Relaxed surfaces of Ta2IrAlO8 (P-421m)

Miller indices refer to the conventional cell with roughly a = 4.7 Å, c = 11.8 Å. A slab's termination, or an adsorbate's site, needn't be the most stable one. Unless it was free, the lattice is the bulk crystal's, which may come from another functional.

A (110) slab (8 Al, 8 Ir, 64 O and 16 Ta atoms), relaxed in r2SCAN:
96
Lattice="6.6028 0 0 0 11.8587 0 0 0 27.6861" pbc="T T F"
O 4.952 2.244 7.33
O 4.952 5.227 7.547
O 4.952 8.278 7.536
O 4.952 11.136 7.649
Ta 4.952 0.88 8.556
Ta 4.952 6.782 8.564
O 0.443 0.799 8.722
O 2.859 0.799 8.722
O 0.392 6.597 8.749
O 2.91 6.597 8.749
Al 4.952 9.688 8.749
O 0.314 9.776 8.725
O 2.988 9.776 8.725
O 0.431 3.636 8.759
O 2.871 3.636 8.759
Ir 4.952 3.651 8.804
Ir 1.651 8.237 8.937
Al 1.651 2.194 9.023
Ta 1.651 5.121 9.095
Ta 1.651 11.101 9.125
O 4.952 8.212 10.056
O 4.952 2.068 10.181
O 4.952 5.252 10.158
O 4.952 11.035 10.153
O 1.651 2.102 10.822
O 1.651 8.059 10.888
O 1.651 5.143 10.951
O 1.651 11.073 10.968
Al 4.952 2.131 12.017
Ta 4.952 5.071 12.047
Ta 4.952 10.974 12.023
Ir 4.952 8.242 12.082
O 3.493 9.692 12.144
O 6.411 9.692 12.144
O 3.658 0.735 12.17
O 6.246 0.735 12.17
Ir 1.651 3.576 12.244
O 3.684 3.633 12.151
O 6.22 3.633 12.151
O 3.644 6.645 12.214
O 6.26 6.645 12.214
Al 1.651 9.711 12.307
Ta 1.651 0.878 12.363
Ta 1.651 6.794 12.352
O 1.651 5.19 13.497
O 1.651 8.259 13.518
O 1.651 11.112 13.498
O 1.651 2.166 13.737
O 4.952 2.166 13.949
O 4.952 5.19 14.189
O 4.952 8.259 14.168
O 4.952 11.112 14.189
Ta 4.952 0.878 15.323
Ta 4.952 6.794 15.334
Ir 4.952 3.576 15.442
Al 4.952 9.711 15.379
O 0.357 0.735 15.516
O 2.945 0.735 15.516
O 0.383 3.633 15.536
O 2.919 3.633 15.536
O 0.343 6.645 15.472
O 2.959 6.645 15.472
O 0.192 9.692 15.542
O 3.11 9.692 15.542
Ta 1.651 5.071 15.639
Ir 1.651 8.242 15.604
Al 1.651 2.131 15.669
Ta 1.651 10.974 15.663
O 4.952 5.143 16.735
O 4.952 11.073 16.718
O 4.952 8.059 16.798
O 4.952 2.102 16.864
O 1.651 2.068 17.505
O 1.651 5.252 17.528
O 1.651 11.035 17.533
O 1.651 8.212 17.63
Ta 4.952 5.121 18.591
Ta 4.952 11.101 18.561
Al 4.952 2.194 18.663
Ir 4.952 8.237 18.749
O 3.732 3.636 18.927
O 6.172 3.636 18.927
Ir 1.651 3.651 18.882
O 3.693 6.597 18.937
O 6.211 6.597 18.937
Al 1.651 9.688 18.937
O 3.744 0.799 18.964
O 6.16 0.799 18.964
O 3.615 9.776 18.961
O 6.289 9.776 18.961
Ta 1.651 0.88 19.13
Ta 1.651 6.782 19.122
O 1.651 11.136 20.037
O 1.651 5.227 20.139
O 1.651 8.278 20.15
O 1.651 2.244 20.356

A (100) slab (6 Al, 6 Ir, 48 O and 12 Ta atoms), relaxed in r2SCAN:
72
Lattice="4.6689 0 0 0 11.8587 0 0 0 28.61" pbc="T T F"
O 1.634 2.191 7.427
O 1.699 5.316 7.429
O 1.713 8.32 7.481
O 1.791 11.124 7.539
Ta 2.116 6.816 8.446
Ta 2.109 0.787 8.537
Ir 2.441 3.729 8.466
Al 2.333 9.695 8.528
O 3.356 8.277 9.244
O 3.41 2.095 9.335
O 3.378 5.404 9.291
O 3.349 11.08 9.368
O 1.032 3.878 9.795
O 1.044 9.72 9.83
O 0.841 0.755 9.944
O 0.905 6.751 9.906
Al 4.496 2.074 10.816
Ta 4.613 5.066 10.763
Ir 4.627 8.282 10.801
Ta 4.586 10.917 10.848
O 3.701 3.608 11.596
O 3.66 0.707 11.707
O 3.711 6.675 11.694
O 3.548 9.677 11.851
O 1.227 2.151 12.067
O 1.348 5.238 12.221
O 1.364 8.214 12.306
O 1.356 11.092 12.277
Ta 2.212 0.864 13.128
Ir 2.273 3.611 13.091
Ta 2.303 6.784 13.136
Al 2.255 9.692 13.186
O 3.224 5.19 14.017
O 3.289 2.139 14.099
O 3.196 8.202 14.071
O 3.164 11.101 14.057
O 0.862 3.657 14.539
O 0.955 9.72 14.511
O 0.829 0.758 14.553
O 0.889 6.669 14.593
Al 4.589 2.167 15.424
Ta 4.638 5.074 15.474
Ir 4.607 8.247 15.519
Ta 4.547 10.995 15.482
O 3.691 0.767 16.333
O 3.699 3.645 16.304
O 3.682 6.621 16.389
O 3.561 9.708 16.543
O 1.214 2.182 16.759
O 1.376 5.184 16.916
O 1.326 11.151 16.903
O 1.367 8.251 17.014
Ta 2.252 0.941 17.762
Ir 2.293 3.576 17.809
Ta 2.278 6.792 17.847
Al 2.161 9.785 17.794
O 3.239 5.108 18.704
O 3.175 11.104 18.666
O 3.378 2.139 18.78
O 3.366 7.981 18.815
O 1.015 0.779 19.242
O 1.044 6.455 19.319
O 1.075 9.764 19.275
O 1.022 3.581 19.366
Al 4.667 2.164 20.082
Ir 0.106 8.129 20.144
Ta 4.443 11.072 20.073
Ta 4.451 5.043 20.164
O 4.125 0.735 21.071
O 4.047 3.538 21.129
O 4.034 6.543 21.181
O 3.969 9.668 21.183

A (110) slab (6 Al, 6 Ir, 48 O and 12 Ta atoms), relaxed in RPBE:
72
Lattice="6.7143 0 0 0 11.9898 0 0 0 24.5335" pbc="T T F"
O 5.036 2.252 7.445
O 5.036 5.254 7.612
O 5.036 8.348 7.623
O 5.036 11.249 7.708
O 0.461 0.797 8.718
O 2.896 0.797 8.718
Ta 5.036 0.839 8.671
O 0.441 3.685 8.744
O 2.916 3.685 8.744
O 0.396 6.652 8.706
O 2.961 6.652 8.706
Ta 5.036 6.849 8.668
O 0.309 9.886 8.734
O 3.048 9.886 8.734
Al 1.679 2.212 8.949
Ir 5.036 3.705 8.875
Ir 1.679 8.319 8.858
Al 5.036 9.798 8.864
Ta 1.679 5.201 9.074
Ta 1.679 11.185 9.108
O 5.036 8.271 10.174
O 5.036 2.112 10.279
O 5.036 5.303 10.268
O 5.036 11.17 10.273
O 1.679 2.191 10.79
O 1.679 5.21 10.963
O 1.679 8.306 10.959
O 1.679 11.214 11
O 3.682 0.741 12.267
O 6.39 0.741 12.267
Ta 1.679 0.943 12.267
Al 5.036 2.127 12.267
Ir 1.679 3.615 12.267
O 3.746 3.657 12.267
O 6.325 3.657 12.267
Ta 5.036 5.122 12.267
O 3.669 6.704 12.267
O 6.402 6.704 12.267
Ta 1.679 6.932 12.267
Ir 5.036 8.291 12.267
Al 1.679 9.767 12.267
O 3.554 9.763 12.267
O 6.518 9.763 12.267
Ta 5.036 11.044 12.267
O 1.679 11.214 13.533
O 1.679 5.21 13.57
O 1.679 8.306 13.574
O 1.679 2.191 13.744
O 5.036 2.112 14.255
O 5.036 5.303 14.265
O 5.036 11.17 14.26
O 5.036 8.271 14.359
Ta 1.679 11.185 15.425
Ta 1.679 5.201 15.46
Al 1.679 2.212 15.585
Ir 5.036 3.705 15.658
Ir 1.679 8.319 15.675
Al 5.036 9.798 15.669
O 0.461 0.797 15.815
O 2.896 0.797 15.815
O 0.441 3.685 15.789
O 2.916 3.685 15.789
O 0.396 6.652 15.827
O 2.961 6.652 15.827
O 0.309 9.886 15.8
O 3.048 9.886 15.8
Ta 5.036 0.839 15.863
Ta 5.036 6.849 15.866
O 5.036 11.249 16.826
O 5.036 5.254 16.922
O 5.036 8.348 16.911
O 5.036 2.252 17.088

A (110) slab with H added as an adsorbate (6 Al, 1 H, 6 Ir, 48 O and 12 Ta atoms), relaxed in RPBE with the first 47 atoms held:
73
Lattice="6.7143 0 0 0 11.9898 0 0 0 24.5335" pbc="T T F"
O 5.036 2.252 6.195
O 5.036 5.254 6.362
O 5.036 8.348 6.373
O 5.036 11.249 6.458
Ta 5.036 0.839 7.421
Ta 5.036 6.849 7.418
O 0.461 0.797 7.468
O 2.896 0.797 7.468
O 0.441 3.685 7.494
O 2.916 3.685 7.494
O 0.396 6.652 7.456
O 2.961 6.652 7.456
O 0.309 9.886 7.484
O 3.048 9.886 7.484
Ir 5.036 3.705 7.625
Ir 1.679 8.319 7.608
Al 5.036 9.798 7.614
Al 1.679 2.212 7.699
Ta 1.679 5.201 7.824
Ta 1.679 11.185 7.858
O 5.036 8.271 8.924
O 5.036 2.112 9.029
O 5.036 5.303 9.018
O 5.036 11.17 9.023
O 1.679 2.191 9.54
O 1.679 5.21 9.713
O 1.679 8.306 9.709
O 1.679 11.214 9.75
O 3.682 0.741 11.017
O 6.39 0.741 11.017
Ta 1.679 0.943 11.017
Al 5.036 2.127 11.017
Ir 1.679 3.615 11.017
O 3.746 3.657 11.017
O 6.325 3.657 11.017
Ta 5.036 5.122 11.017
O 3.669 6.704 11.017
O 6.402 6.704 11.017
Ta 1.679 6.932 11.017
Ir 5.036 8.291 11.017
Al 1.679 9.767 11.017
O 3.554 9.763 11.017
O 6.518 9.763 11.017
Ta 5.036 11.044 11.017
O 1.679 5.21 12.32
O 1.679 8.306 12.324
O 1.679 11.214 12.283
O 1.679 2.185 12.498
O 5.036 2.117 12.95
O 5.036 5.273 13.055
O 5.036 8.251 13.13
O 5.035 11.193 13.097
Ta 1.678 5.196 14.214
Ta 1.679 11.15 14.169
Al 1.679 2.21 14.336
Ir 5.036 3.653 14.434
Al 5.036 9.73 14.371
Ta 5.036 0.964 14.502
Ir 1.679 8.304 14.492
O 0.447 0.788 14.56
O 2.911 0.788 14.56
O 0.446 3.665 14.552
O 2.912 3.665 14.551
O 0.398 6.633 14.619
O 2.959 6.633 14.62
Ta 5.036 6.804 14.648
O 0.295 9.883 14.56
O 3.062 9.883 14.561
O 5.036 11.22 15.639
O 5.036 5.223 15.703
O 5.036 8.338 15.675
O 5.035 2.174 15.921
H 5.036 11.106 16.598

A (110) slab with H added as an adsorbate (6 Al, 1 H, 6 Ir, 48 O and 12 Ta atoms), relaxed in RPBE with the first 47 atoms held:
73
Lattice="6.7143 0 0 0 11.9898 0 0 0 24.5335" pbc="T T F"
O 5.036 2.252 6.195
O 5.036 5.254 6.362
O 5.036 8.348 6.373
O 5.036 11.249 6.458
Ta 5.036 0.839 7.421
Ta 5.036 6.849 7.418
O 0.461 0.797 7.468
O 2.896 0.797 7.468
O 0.441 3.685 7.494
O 2.916 3.685 7.494
O 0.396 6.652 7.456
O 2.961 6.652 7.456
O 0.309 9.886 7.484
O 3.048 9.886 7.484
Ir 5.036 3.705 7.625
Ir 1.679 8.319 7.608
Al 5.036 9.798 7.614
Al 1.679 2.212 7.699
Ta 1.679 5.201 7.824
Ta 1.679 11.185 7.858
O 5.036 8.271 8.924
O 5.036 2.112 9.029
O 5.036 5.303 9.018
O 5.036 11.17 9.023
O 1.679 2.191 9.54
O 1.679 5.21 9.713
O 1.679 8.306 9.709
O 1.679 11.214 9.75
O 3.682 0.741 11.017
O 6.39 0.741 11.017
Ta 1.679 0.943 11.017
Al 5.036 2.127 11.017
Ir 1.679 3.615 11.017
O 3.746 3.657 11.017
O 6.325 3.657 11.017
Ta 5.036 5.122 11.017
O 3.669 6.704 11.017
O 6.402 6.704 11.017
Ta 1.679 6.932 11.017
Ir 5.036 8.291 11.017
Al 1.679 9.767 11.017
O 3.554 9.763 11.017
O 6.518 9.763 11.017
Ta 5.036 11.044 11.017
O 1.679 5.21 12.32
O 1.679 8.306 12.324
O 1.679 11.214 12.283
O 1.683 2.19 12.496
O 5.033 2.113 13.002
O 5.031 5.329 13.045
O 5.034 11.151 13.024
O 5.025 8.247 13.126
Ta 1.667 5.191 14.21
Ta 1.679 11.159 14.175
Al 1.685 2.196 14.334
Ir 5.041 3.682 14.424
Al 5.034 9.838 14.447
O 0.452 3.668 14.549
Ta 5.03 6.895 14.546
Ir 1.679 8.24 14.524
O 0.323 9.846 14.547
O 0.464 0.781 14.569
O 2.899 0.779 14.567
Ta 5.039 0.864 14.621
O 2.91 3.677 14.57
O 3.033 9.848 14.562
O 0.345 6.584 14.676
O 2.999 6.568 14.732
O 5.032 8.346 15.649
O 5.039 11.269 15.596
O 5.03 2.237 15.889
O 5.105 5.206 15.864
H 4.463 5.019 16.567
